Relaxed structures from a DFT study of randomly placed interstitial H atoms in RuAl (Pm-3m); 11.8 per 100 lattice sites

They can include metastable forms, forms that only their symmetry keeps from distorting, and reference structures, such as a clean host or a free molecule. Many lattices were held, and may come from another functional. Learned potentials proposed many of the starting structures, and made any amorphous part.

A periodic cell (106 Al, 25 H and 106 Ru atoms), relaxed in PBEsol with the lattice free:
237
Lattice="-0.0005 -12.0157 6.016 2.9983 -6.0061 -12.0287 15.0219 3.007 3.0127" pbc="T T T"
Al 4.464 -7.51 -10.509
H 5.963 -4.512 -9.706
Ru 2.991 -8.998 -9.039
Ru 6.017 -8.99 -9.009
Ru 2.991 -6.007 -9.037
Ru 5.974 -6.032 -9.022
Ru 9.023 -5.989 -9.05
Ru 12.022 -5.972 -9.033
H 12.052 -7.495 -8.323
Al 7.501 -7.434 -7.603
Al 4.467 -13.521 -7.525
Al 4.483 -10.499 -7.545
Al 7.498 -10.53 -7.53
Al 4.465 -7.502 -7.533
Al 10.386 -7.508 -7.481
Al 13.683 -7.519 -7.452
Al 10.481 -4.563 -7.45
Al 4.479 -4.508 -7.504
Al 7.508 -4.534 -7.496
Al 13.56 -4.503 -7.513
Al 16.506 -4.507 -7.514
Al 10.506 -10.562 -7.384
Ru 5.989 -12.029 -6.085
Ru 12.02 -6.088 -6.084
Ru 12.008 -2.944 -6.054
Ru 2.966 -15.024 -6.04
Ru 5.989 -14.944 -6
Ru 2.995 -12.005 -6.021
Ru 8.992 -12.005 -5.978
Ru 12.035 -12.018 -6.016
Ru 2.991 -8.992 -6.027
Ru 5.914 -9.01 -6.028
Ru 9.018 -9.019 -6.002
Ru 12.007 -8.987 -6.012
Ru 15.087 -9.015 -5.977
Ru 18.011 -9.009 -5.979
H 7.466 -8.378 -6.019
Ru 2.997 -6.003 -6.011
Ru 5.977 -6.023 -6.031
Ru 8.995 -6.027 -5.998
Ru 15.028 -5.983 -5.978
Ru 2.988 -2.989 -6.008
Ru 9.025 -3.022 -6.012
Ru 15.048 -2.97 -6.018
Ru 5.999 -3.022 -5.945
H 12.001 -4.505 -5.5
Al 4.358 -16.529 -4.577
Al 7.595 -16.531 -4.551
Al 7.428 -10.508 -4.602
Al 16.573 -7.476 -4.565
Al 7.502 -4.615 -4.556
Al 13.433 -1.468 -4.564
Al 4.409 -13.581 -4.517
Al 10.472 -13.624 -4.521
Al 7.522 -13.502 -4.531
Al 13.552 -13.513 -4.507
H 5.423 -12.013 -4.5
H 11.375 -12.022 -4.472
Al 13.522 -10.51 -4.502
Al 16.535 -10.521 -4.492
Al 4.43 -10.427 -4.504
Al 10.491 -10.401 -4.487
Al 13.581 -7.635 -4.502
Al 4.485 -7.49 -4.497
Al 10.497 -7.508 -4.498
H 12.719 -6.013 -4.53
Al 1.524 -4.473 -4.512
Al 4.475 -4.523 -4.517
Al 10.427 -4.515 -4.46
Al 16.542 -4.481 -4.516
Al 13.626 -4.356 -4.491
Al 10.504 -1.469 -4.521
Al 16.611 -1.493 -4.542
Al 7.483 -7.45 -4.417
H 7.524 -3.063 -3.568
H 15.009 -1.477 -3.606
Ru 2.987 -15.027 -3.009
Ru 6.004 -14.971 -3.047
Ru 8.933 -15.002 -2.983
Ru 12.103 -15.003 -2.996
Ru 15.021 -15.024 -3.004
Ru 2.998 -12.01 -3.011
Ru 9.045 -12.042 -3.019
Ru 15.028 -11.997 -2.994
H 8.362 -10.507 -3.004
Ru 15.027 -9.084 -2.979
Ru 2.982 -8.982 -2.982
Ru 6.009 -9.004 -3.027
Ru 9 -8.95 -2.989
Ru 12.027 -9.009 -3
H 15.581 -7.504 -2.981
Ru 2.982 -5.997 -3.01
Ru 5.99 -5.995 -3.001
Ru 9.005 -6.011 -2.976
Ru 12.002 -6.02 -3.001
Ru 15.005 -5.928 -3
Ru 2.989 -3.003 -3.008
Ru 5.951 -2.99 -3.017
Ru 9.081 -2.991 -2.976
Ru 11.997 -2.976 -3.041
Ru 15.055 -3.026 -2.956
H 10.518 -15.523 -2.941
Ru 6.045 -12.032 -2.939
Ru 12.044 -12.015 -2.936
Al 4.523 -10.494 -1.625
Al 4.512 -4.503 -1.597
Al 13.436 -4.478 -1.587
H 6.007 -14.381 -1.464
Al 4.369 -13.493 -1.511
Al 7.629 -13.462 -1.454
Al 10.501 -13.496 -1.487
Al 13.568 -13.499 -1.488
Al 16.513 -13.51 -1.517
Al 1.476 -10.537 -1.497
Al 10.525 -10.482 -1.497
Al 13.523 -10.503 -1.465
Al 16.532 -10.516 -1.48
Al 1.459 -7.486 -1.538
Al 4.504 -7.498 -1.533
Al 7.467 -7.509 -1.493
Al 10.533 -7.518 -1.497
Al 13.513 -7.527 -1.511
Al 1.498 -4.477 -1.5
Al 7.506 -4.504 -1.507
Al 10.535 -4.5 -1.504
Al 16.553 -4.505 -1.489
Al 1.465 -1.501 -1.536
Al 4.468 -1.524 -1.519
Al 7.537 -1.529 -1.489
Al 10.551 -1.492 -1.513
Al 13.498 -1.476 -1.526
Al 7.465 -10.466 -1.39
Al 16.589 -7.504 -1.428
Ru 5.959 -12.036 -0.073
Ru 2.957 -8.958 -0.066
Ru 2.971 -12.032 0.024
Ru 9.03 -11.968 0.008
Ru 12.002 -12.002 -0.023
Ru 15.034 -12.012 0.013
H 3.672 -10.5 0.033
Ru 5.935 -9.02 0.009
Ru 9.027 -8.984 -0.007
Ru 12.024 -8.999 0.009
Ru 15.02 -8.994 0.003
Ru 2.962 -6.064 0.005
Ru 15.026 -6.059 -0.012
Ru 5.955 -5.988 -0.047
Ru 9.021 -6.021 -0.038
Ru 12.048 -6.018 -0.038
H 3.606 -4.504 0.019
H 14.443 -4.486 -0.028
Ru 5.989 -3.015 -0.011
Ru 9.02 -2.995 -0.013
Ru 12.051 -2.981 -0.022
Ru 2.977 -2.941 -0.005
Ru 15.03 -2.916 -0.004
Ru 2.995 -0.083 0.027
Ru 5.937 -0.022 -0.045
Ru 9.089 -0.019 -0.01
Ru 12.028 -0.004 0.007
Ru 15.005 -0.004 -0.002
H 7.504 -0.063 0.507
Al 7.441 -7.485 1.338
Al 10.581 -4.512 1.316
Al 7.6 -13.507 1.447
Al 7.495 -4.57 1.353
Al 1.493 -13.507 1.535
Al 4.463 -13.524 1.519
H 6.536 -11.993 1.497
Al 1.455 -10.531 1.514
Al 10.526 -10.503 1.49
Al 13.521 -10.52 1.473
Al 16.51 -10.497 1.491
Al 7.551 -10.424 1.488
H 3.609 -9.02 1.5
Al 1.511 -7.599 1.538
Al 10.536 -7.48 1.472
Al 13.522 -7.485 1.506
Al 4.555 -7.403 1.539
H 0.616 -5.983 1.479
Al 1.544 -4.395 1.519
Al 7.5 -1.593 1.525
Al 4.523 -1.517 1.516
Al 10.553 -1.507 1.486
Al 13.496 -1.48 1.513
Al 10.547 1.51 1.494
Al 13.51 1.495 1.497
Al 4.548 -4.515 1.608
Al 13.459 -4.52 1.567
Al 4.602 -10.611 1.651
Ru 14.99 -2.992 2.947
Ru 2.983 -12.01 3.023
Ru 9.01 -11.989 3.009
Ru 12.021 -11.996 2.993
Ru 15.019 -11.937 3.026
Ru 6.04 -8.986 3.007
Ru 8.979 -8.997 2.997
Ru 12.077 -8.998 2.98
Ru 14.996 -9.022 3.009
H 8.229 -7.477 2.989
Ru 2.984 -6.007 3.011
Ru 6.059 -6.004 3.031
Ru 9.031 -5.975 3.016
Ru 11.997 -5.996 3.013
Ru 15.012 -5.999 3.007
H 9.947 -4.521 3.009
H 7.516 -3.707 2.995
Ru 5.987 -3.006 3.03
Ru 9.08 -3.034 3
Ru 12.005 -3.015 3.01
Ru 12.021 0.008 3.003
Ru 15.011 0.01 3.006
Ru 14.991 2.98 2.99
Ru 6.038 -12.06 3.093
Ru 2.993 -9.028 3.065
H 10.536 -8.99 3.627
Al 10.542 -10.589 4.55
Al 1.395 -10.536 4.465
Al 4.556 -10.494 4.474
Al 7.531 -10.494 4.515
Al 13.497 -10.512 4.524
Al 4.527 -7.499 4.492
Al 13.517 -7.494 4.504
Al 13.512 -4.517 4.505
Al 13.514 -1.48 4.5
Al 10.56 -7.416 4.584
Al 7.467 -7.511 4.66
Al 10.6 -4.484 4.699
H 2.95 -10.519 5.503
Ru 5.991 -9.03 6.007
Ru 9.043 -9.012 6.012
Ru 12.028 -9.008 6.01
Ru 14.986 -9.019 6.004
Ru 14.997 -6.008 6.009
Ru 12.059 -6.009 6.058
Al 7.526 -10.476 7.469
Al 13.509 -7.526 7.528

A periodic cell (106 Al, 25 H and 106 Ru atoms), relaxed in PBEsol with the lattice free:
237
Lattice="-3.0067 6.0194 -12.0097 3.0109 -12.0159 -5.9946 -15.0452 -3.0042 0.0055" pbc="T T T"
Al -4.563 -7.603 -16.515
Al -13.561 -7.49 -16.5
Al -10.542 -7.501 -16.498
Al -7.5 -7.496 -16.49
H -3.698 -5.991 -16.535
Al -7.525 -4.509 -16.51
Al -4.561 -4.376 -16.508
Al -1.52 -4.475 -16.378
Ru -15.028 -3.012 -15.058
Ru -6.083 -2.984 -15.059
Ru -12.057 -8.954 -15.001
Ru -9.039 -8.975 -14.997
Ru -15.007 -5.989 -14.989
Ru -12.049 -6.023 -15.009
Ru -9.035 -5.977 -15.047
Ru -6.003 -5.991 -15.019
Ru -3.003 -6.021 -14.994
Ru 0.003 -6 -14.987
Ru -12.056 -2.973 -15.009
Ru -9.034 -2.998 -15
Ru -3.031 -2.988 -14.98
Al -10.609 -4.484 -13.615
Al -4.637 1.491 -13.648
Al -13.551 -10.508 -13.472
Al -10.603 -10.494 -13.546
Al -13.546 -7.498 -13.47
Al -10.641 -7.539 -13.485
Al -7.386 -7.538 -13.521
Al -4.529 -7.513 -13.499
Al -1.475 -7.5 -13.484
H -9.011 -6.684 -13.527
H -2.965 -5.287 -13.476
Al -13.513 -4.512 -13.497
Al -7.53 -4.51 -13.506
Al -4.609 -4.507 -13.496
Al -1.368 -4.426 -13.478
H -5.549 -2.859 -13.495
H -14.997 -2.493 -13.479
Al -10.528 -1.502 -13.499
Al -7.545 -1.478 -13.485
Al -1.489 -1.524 -13.496
Al -16.478 -1.391 -13.497
Al -13.457 -1.446 -13.471
Al -4.459 -1.4 -13.494
H -2.96 0.585 -13.523
Al -7.522 1.486 -13.491
H -9.004 -10.514 -12.568
Ru -2.981 3.021 -12.07
Ru -12.052 -9.027 -11.989
Ru -6.011 -9.016 -11.99
Ru -3 -8.979 -12.039
Ru 0.016 -9.027 -12.003
Ru -9.028 -8.943 -11.983
Ru -9.013 -6.052 -11.956
Ru -15.02 -5.986 -11.966
Ru -12.033 -5.994 -11.995
Ru -6.019 -5.994 -11.992
Ru -2.998 -6.011 -11.967
Ru 0.013 -6 -11.988
H -9.7 -4.511 -12.005
Ru -12.033 -3.005 -11.997
Ru -9.03 -2.972 -11.995
Ru -3.014 -3.001 -12.016
Ru -15.042 0.012 -11.952
Ru -12.005 0.003 -11.984
Ru -9.033 -0.002 -11.986
Ru -6.011 0.005 -11.991
H -4.512 2.319 -12.009
Ru -15.083 3.016 -11.994
Ru -11.963 3.029 -12.001
Ru -9.053 3.006 -12.039
Ru -6.035 3.033 -12.02
Ru -15.023 -3.05 -11.921
Ru -6.048 -3.002 -11.922
Ru -2.987 0.011 -11.942
Al -4.455 -10.486 -10.623
Al -7.519 1.587 -10.574
Al -13.519 -10.535 -10.513
Al -10.55 -10.485 -10.48
Al -7.521 -10.489 -10.477
Al -13.536 -7.514 -10.505
Al -10.575 -7.526 -10.49
Al -7.501 -7.519 -10.492
Al -4.517 -7.522 -10.541
Al -1.489 -7.509 -10.54
Al -13.503 -4.519 -10.477
Al -7.51 -4.522 -10.474
Al -4.49 -4.486 -10.504
Al -1.507 -4.492 -10.502
Al -16.483 -1.614 -10.463
Al -13.516 -1.496 -10.492
Al -10.559 -1.506 -10.493
Al -7.524 -1.54 -10.52
Al -4.502 -1.508 -10.498
Al -1.527 -1.531 -10.481
Al -13.42 1.508 -10.541
Al -10.521 1.512 -10.49
Al -16.599 1.592 -10.514
H -2.404 2.95 -10.489
Al -4.501 4.514 -10.491
Al -10.616 -4.488 -10.4
Al -4.526 1.449 -10.387
H -0.017 -10.493 -9.646
H -7.527 0.059 -9.551
H -14.997 1.479 -9.578
Ru -12.021 -12.009 -8.997
Ru -9.046 -11.988 -9.006
Ru -6.022 -12.024 -8.982
H -5.314 -10.491 -8.988
Ru -12.04 -9.02 -9.003
Ru -9.027 -9.001 -8.994
Ru -6.015 -8.962 -8.984
Ru -3.004 -8.937 -9.02
Ru -0.015 -8.938 -8.994
Ru 0.004 -6.067 -9.022
Ru -15.043 -5.973 -8.99
Ru -12.055 -6.043 -8.993
Ru -9.113 -6.014 -9.011
Ru -5.931 -6.029 -9.018
Ru -3.021 -6.024 -9.029
Ru -15.023 -3.036 -8.976
Ru -12.068 -3.004 -8.984
Ru -9.02 -3.007 -9.033
Ru -6.004 -3.001 -8.998
Ru -3.012 -3.004 -8.998
Ru -15.054 -0.078 -8.972
Ru -12.032 0.01 -8.972
Ru -9.093 -0.011 -8.975
Ru -5.966 -0.019 -8.97
Ru -3.007 -0.015 -8.985
Ru -8.994 3.01 -9.035
Ru -6.007 3.01 -9.003
Ru -3.013 2.999 -8.937
H -7.522 -6.066 -8.504
H -3.14 -10.493 -8.441
H -0.007 -4.522 -8.341
Al 1.5 -10.502 -7.631
Al -10.454 1.642 -7.602
Al -10.519 -13.519 -7.518
Al -13.511 -10.501 -7.499
Al -10.52 -10.498 -7.51
Al -7.546 -10.508 -7.47
Al -1.475 -10.505 -7.454
Al -13.414 -7.535 -7.455
Al -10.543 -7.538 -7.481
Al -4.508 -7.52 -7.475
Al -1.527 -7.487 -7.483
Al -10.664 -4.571 -7.487
Al -13.525 -4.518 -7.474
Al -7.387 -4.501 -7.468
Al -4.494 -4.519 -7.504
Al -1.651 -4.519 -7.477
H -9.043 -3.681 -7.487
Al -10.563 -1.592 -7.547
Al -13.544 -1.531 -7.487
Al -7.515 -1.51 -7.503
Al -4.481 -1.508 -7.496
Al -1.526 -1.502 -7.485
Al -7.514 1.525 -7.513
Al -4.515 1.502 -7.484
Al -1.496 1.463 -7.48
Al -7.538 -7.591 -7.423
Al -4.573 -10.53 -7.294
H -10.568 0.033 -6.62
Ru -0.011 -3.047 -6.073
Ru -12.01 -11.975 -6.006
Ru -9.044 -12.016 -5.984
Ru -2.988 -12.019 -5.977
Ru 0.047 -12.001 -6.029
H 2.358 -10.512 -5.997
Ru 0.032 -9.066 -6.017
Ru -12.017 -9.044 -5.969
Ru -9.045 -9.022 -5.978
Ru -6.041 -9.015 -5.96
Ru -3.015 -8.996 -5.998
Ru -12.038 -6.021 -5.967
Ru -9.037 -6.012 -6.024
Ru -6.003 -6.034 -6.004
Ru -3.03 -6.025 -5.985
Ru -0.004 -5.938 -6.021
Ru -15.029 -3.042 -5.995
Ru -12.028 -2.991 -5.981
Ru -5.943 -3.003 -5.994
Ru -3.036 -3.003 -5.981
Ru -15.021 0.005 -6.012
Ru -9.003 0.007 -6.004
Ru -6.025 -0.014 -6.037
Ru -3.014 0.025 -5.997
Ru -6.044 -12.035 -5.949
Ru -9.089 -2.996 -5.941
Ru -12.112 -0.059 -5.946
H 0.001 -7.503 -5.429
H -7.499 -3.022 -5.392
Al -4.617 1.515 -4.583
Al -1.395 1.504 -4.56
Al -10.499 -10.525 -4.48
Al -7.556 -10.506 -4.494
Al 1.585 -7.557 -4.456
Al -13.521 -7.511 -4.503
Al -10.518 -7.5 -4.508
Al -7.533 -7.521 -4.49
Al -4.553 -7.508 -4.506
Al -1.593 -7.509 -4.462
Al -7.51 -4.689 -4.495
Al -13.439 -4.462 -4.482
Al -10.533 -4.536 -4.485
Al -4.518 -4.539 -4.49
Al -1.547 -4.512 -4.503
H 0.002 -2.401 -4.533
Al -13.562 -1.542 -4.46
Al -10.553 -1.488 -4.462
Al -4.512 -1.472 -4.523
Al -1.595 -1.456 -4.513
Al -7.519 -1.37 -4.481
H -7.524 -3.053 -3.528
Ru 0.021 -6.026 -3.079
Ru -12.019 -6.028 -3.011
Ru -9.017 -6.028 -2.991
Ru -6.017 -6.029 -2.976
Ru -3.05 -6.038 -3
Ru -15.041 -3.028 -3.008
Ru -12.003 -3.004 -2.966
Ru -9.104 -3.002 -2.967
Ru -5.947 -3.003 -2.978
Ru -3.05 -2.984 -3.025
Ru -0.003 -3.026 -2.968
Ru -6.009 -0.044 -3.001
Ru -3.039 -0.027 -2.989
Al -10.535 -4.634 -1.512
Al -13.503 -4.507 -1.531
Al -7.522 -4.54 -1.498
Al -7.523 -1.472 -1.481
Al -4.517 -1.492 -1.472
Al -1.512 -1.502 -1.541
Al -10.561 -1.378 -1.518
H -10.518 -3.003 -0.623
Ru 0.009 -0.044 -0.026

A periodic cell (106 Al, 25 H and 106 Ru atoms), relaxed in PBEsol with the lattice free:
237
Lattice="-0.002 -6.0126 12.0004 -9.0256 9.0142 5.9994 -12.0424 -9.0223 -2.9998" pbc="T T T"
Al -13.522 -7.502 -1.498
Al -10.564 -7.527 -1.497
Ru -12.044 -9.007 0.005
Ru -15.048 -6.039 0.011
Ru -12.038 -6.017 0.009
Ru -9.054 -6.039 -0.004
Ru -9.044 -3.036 0.03
Ru -6.032 -3.03 0.08
Al -1.422 -1.479 1.449
Al -13.518 -7.504 1.523
Al -10.558 -7.504 1.521
Al -7.551 -4.566 1.516
Al -16.547 -4.542 1.541
Al -13.541 -4.53 1.496
Al -10.545 -4.55 1.529
Al -4.502 -4.529 1.489
H -9.02 -2.251 1.522
Al -13.605 -1.632 1.5
Al -10.663 -1.451 1.517
Al -4.583 -1.455 1.455
Al -7.414 -1.394 1.504
Al -4.51 1.517 1.495
H -2.999 -1.471 2.436
Ru -12.046 -9.028 3.001
Ru -9.068 -9.048 2.972
Ru -15.021 -6.003 2.991
Ru -12.042 -6.013 3.006
Ru -9.032 -6.026 3.026
Ru -6.016 -6.025 2.951
Ru -18.067 -3 2.996
Ru -15.061 -3.039 2.985
Ru -12.044 -3.008 3.008
Ru -9.022 -3.013 3.015
Ru -6.057 -2.996 2.981
Ru -2.981 -3.046 3.015
Ru -18.047 0.018 3.014
Ru -15.054 0.022 2.963
Ru -9.014 0.014 2.992
Ru -6.003 0.042 3.019
Ru -2.996 0.088 3.031
H -7.53 2.407 3.002
Ru -9.095 3.019 3.015
Ru -5.966 3.019 3.007
Ru -12.056 0.005 3.062
H -4.537 -2.992 3.691
Al -19.644 -1.487 4.446
Al -16.478 -1.494 4.427
Al -13.647 -1.507 4.44
Al -10.449 -1.497 4.448
Al -13.528 -10.55 4.488
Al -10.56 -10.534 4.496
Al -7.587 -7.648 4.475
Al -13.519 -7.512 4.493
Al -10.57 -7.54 4.483
H -6.663 -6.051 4.504
Al -4.533 -4.629 4.541
Al -16.543 -4.497 4.472
Al -13.539 -4.495 4.479
Al -10.544 -4.504 4.482
Al -7.551 -4.419 4.506
Al -7.509 -1.469 4.506
Al -1.469 -1.489 4.504
Al -16.547 1.499 4.504
Al -13.575 1.507 4.509
Al -10.543 1.499 4.49
Al -4.52 1.523 4.547
Al -13.535 4.484 4.531
Al -10.595 4.489 4.529
Al -7.513 4.505 4.506
Al -4.534 -1.355 4.555
Al -7.504 1.438 4.589
H -18.054 -1.501 5.4
H -12.052 -1.518 5.398
Ru -15.027 -6 5.933
Ru -9.024 -6.043 5.917
Ru -9.036 6.06 5.941
Ru -12.039 -12.024 6.008
Ru -14.972 -9.033 6.008
Ru -12.06 -9.038 5.989
Ru -9.092 -9.022 5.994
Ru -12.03 -5.994 5.991
H -2.392 -4.522 5.995
Ru -18.055 -3.058 6.022
Ru -12.043 -3.071 6.022
Ru -15.066 -2.983 5.975
Ru -9.037 -2.983 5.969
Ru -6.004 -2.999 5.971
Ru -3.006 -2.955 5.958
Ru -15.067 -0.002 5.995
Ru -9.046 0.001 6.01
Ru -2.982 0.006 6.02
Ru -18.071 0.058 6.014
Ru -12.049 0.051 5.995
Ru -9.036 2.942 5.976
Ru -15.054 2.986 6.019
Ru -12.052 2.972 6.004
Ru -6.038 3.021 6
Ru -12.052 6.026 6.014
Ru -6.03 -6.034 6.061
Ru -6.019 0.007 6.056
H -9.039 4.509 6.569
Al -16.369 -7.406 7.43
Al -13.669 -4.521 7.419
Al -10.396 -4.519 7.426
Al -4.471 -4.492 7.418
Al -4.494 1.593 7.42
Al -13.535 -10.558 7.505
Al -10.571 -10.535 7.485
Al -7.52 -7.63 7.477
Al -13.517 -7.499 7.47
Al -10.564 -7.547 7.476
Al -4.506 -7.547 7.524
H -8.421 -6.01 7.489
Al -16.527 -4.498 7.478
Al -7.491 -4.396 7.475
Al -4.496 -1.574 7.464
Al -19.608 -1.51 7.483
Al -16.557 -1.498 7.493
Al -13.565 -1.476 7.471
Al -10.518 -1.491 7.484
Al -7.559 -1.519 7.464
Al -16.571 1.499 7.506
Al -13.551 1.481 7.506
Al -10.542 1.494 7.518
Al -7.533 1.498 7.499
Al -10.629 4.483 7.511
Al -7.458 4.531 7.521
Al -1.458 -4.506 7.606
H -12.025 -4.522 8.286
H -4.514 0.033 8.477
Ru -9.043 -9.069 8.943
Ru -6.037 -9.066 8.946
Ru -12.03 -2.964 8.928
Ru -12.054 -15.006 8.979
Ru -12.036 -12.033 9
Ru -9.105 -12.047 8.998
Ru -14.996 -9.021 9.006
Ru -12.067 -9.027 8.994
Ru -6.048 -6.074 8.97
Ru -18.053 -5.954 8.997
Ru -15.091 -6 9.009
Ru -11.993 -6.047 8.994
Ru -9.068 -6.045 9.04
Ru -3.035 -5.979 9.002
H -5.435 -4.522 9.019
Ru -18.139 -3.022 8.973
Ru -14.993 -2.997 8.981
Ru -9.042 -3.022 8.998
Ru -6.046 -2.953 9.005
Ru -3.005 -3.019 8.989
Ru -6.097 -0.089 9.027
Ru -15.073 -0.003 8.973
Ru -12.041 -0.025 8.988
Ru -9.037 -0.022 8.986
Ru -12.056 2.989 9.005
Ru -9.033 3.001 8.95
Ru -6.007 3.061 8.986
Ru -9.033 6.021 8.959
H -13.539 -6.075 9.62
H -16.569 -3.033 9.552
H -6.025 1.496 9.593
Al -10.471 4.492 10.392
Al -13.534 -10.546 10.527
Al -10.575 -10.541 10.499
H -5.991 -8.5 10.508
H -9.017 -8.436 10.476
Al -16.537 -7.511 10.53
Al -10.642 -7.535 10.518
Al -4.433 -7.455 10.508
Al -7.502 -7.41 10.529
Al -19.582 -4.522 10.532
Al -10.51 -4.496 10.514
Al -7.555 -4.508 10.505
Al -1.503 -4.504 10.499
H -12.575 -2.948 10.502
Al -7.578 -1.556 10.521
Al -4.476 -1.616 10.488
Al -10.527 -1.498 10.496
Al -16.583 -1.429 10.524
Al -13.606 -1.405 10.499
Al -13.548 1.469 10.473
Al -10.546 1.48 10.461
Al -7.702 1.514 10.485
Al -7.564 4.498 10.471
Al -7.528 -10.53 10.611
Al -13.558 -7.643 10.599
Al -16.553 -4.587 10.583
Al -13.634 -4.487 10.585
Al -4.45 -4.49 10.595
H -4.525 0.023 11.41
H -6.02 1.495 11.425
Ru -15.09 -9.065 12.012
Ru -12.03 -9.06 12.034
Ru -18.056 -6.024 12.028
Ru -15.047 -6.043 12.037
Ru -12.058 -5.992 11.957
Ru -9.066 -6.043 11.997
Ru -5.996 -5.982 11.973
Ru -2.989 -5.995 12.033
Ru -18.075 -3.022 11.985
Ru -15.077 -2.977 11.99
Ru -9.054 -3.015 12.016
Ru -6.028 -3.012 12.007
Ru -2.974 -3.003 12.021
Ru -9.042 -0.061 12.015
Ru -6.093 -0.077 12.042
Ru -15.038 0.01 11.995
Ru -12.043 -0.001 11.987
Ru -12.039 2.926 11.999
Ru -9.059 3.056 11.996
Ru -9.027 5.984 11.996
Ru -12.016 -3.015 12.064
H -9.06 1.502 12.631
Al -7.535 -4.558 13.4
Al -16.582 -1.481 13.368
Al -16.562 -7.521 13.52
H -12.714 -6.015 13.511
Al -19.576 -4.524 13.478
Al -16.568 -4.504 13.487
Al -10.526 -4.53 13.519
Al -13.611 -4.407 13.488
Al -13.533 -1.498 13.485
Al -10.574 -1.5 13.502
Al -7.558 -1.55 13.519
Al -4.478 -1.548 13.484
Al -7.435 1.564 13.522
Al -10.652 1.487 13.577
Ru -15.025 -3.002 15.012
Ru -12.059 -3.017 14.997
H -16.585 -2.377 14.977
Ru -12.069 -0.023 15.035
Ru -9.133 -0.027 15.012
Ru -5.931 -0.041 15.003
H -7.532 0.427 15.044
Ru -9.029 2.973 15.01
Al -10.575 1.531 16.497
Al -7.497 1.563 16.563
